Relaxed crystal structures

LiLa2RuO6 (P21/c), relaxed in r2SCAN:
{"group": "P2_1/c", "cell": {"a": 5.548, "b": 5.648, "c": 9.599, "beta": 125.25}, "sites": [["Li", "2a", 0, 0, 0], ["La", "4e", 0.2404, 0.047, 0.7489], ["Ru", "2d", 0.5, 0, 0.5], ["O", "4e", 0.1769, 0.1981, 0.4589], ["O", "4e", 0.2604, 0.7184, 0.4565], ["O", "4e", 0.338, 0.0195, 0.2582]]}

SrLaZnRuO6 (P21), relaxed in r2SCAN:
{"group": "P2_1", "cell": {"a": 5.594, "b": 5.601, "c": 9.693, "beta": 125.33}, "sites": [["Zn", "2a", 0.0073, 0, 0.7556], ["Ru", "2a", 0.4958, -0.0021, 0.2486], ["La", "2a", 0.2455, 0.0313, 0.4995], ["Sr", "2a", 0.7578, 0.9686, 0.0002], ["O", "2a", 0.1974, 0.2055, 0.2241], ["O", "2a", 0.818, 0.7861, 0.295], ["O", "2a", 0.2684, 0.7188, 0.2232], ["O", "2a", 0.7565, 0.2715, 0.2954], ["O", "2a", 0.3247, 0.0085, 0.0104], ["O", "2a", 0.6729, 0.9846, 0.4946]]}

Sr2TbRuO6 (P21/c), relaxed in r2SCAN:
{"group": "P2_1/c", "cell": {"a": 5.777, "b": 5.828, "c": 9.99, "beta": 124.94}, "sites": [["Sr", "4e", 0.259, 0.0357, 0.7507], ["Tb", "2a", 0, 0, 0], ["Ru", "2d", 0.5, 0, 0.5], ["O", "4e", 0.1931, 0.019, 0.2677], ["O", "4e", 0.2703, 0.698, 0.0386], ["O", "4e", 0.3459, 0.23, 0.0408]]}

Ca2TbRuO6 (P21/c), relaxed in r2SCAN:
{"group": "P2_1/c", "cell": {"a": 5.549, "b": 5.782, "c": 9.683, "beta": 124.43}, "sites": [["Ca", "4e", 0.2656, 0.0574, 0.7485], ["Tb", "2a", 0, 0, 0], ["Ru", "2d", 0.5, 0, 0.5], ["O", "4e", 0.1582, 0.0457, 0.2697], ["O", "4e", 0.2701, 0.6838, 0.0546], ["O", "4e", 0.3867, 0.2182, 0.0637]]}
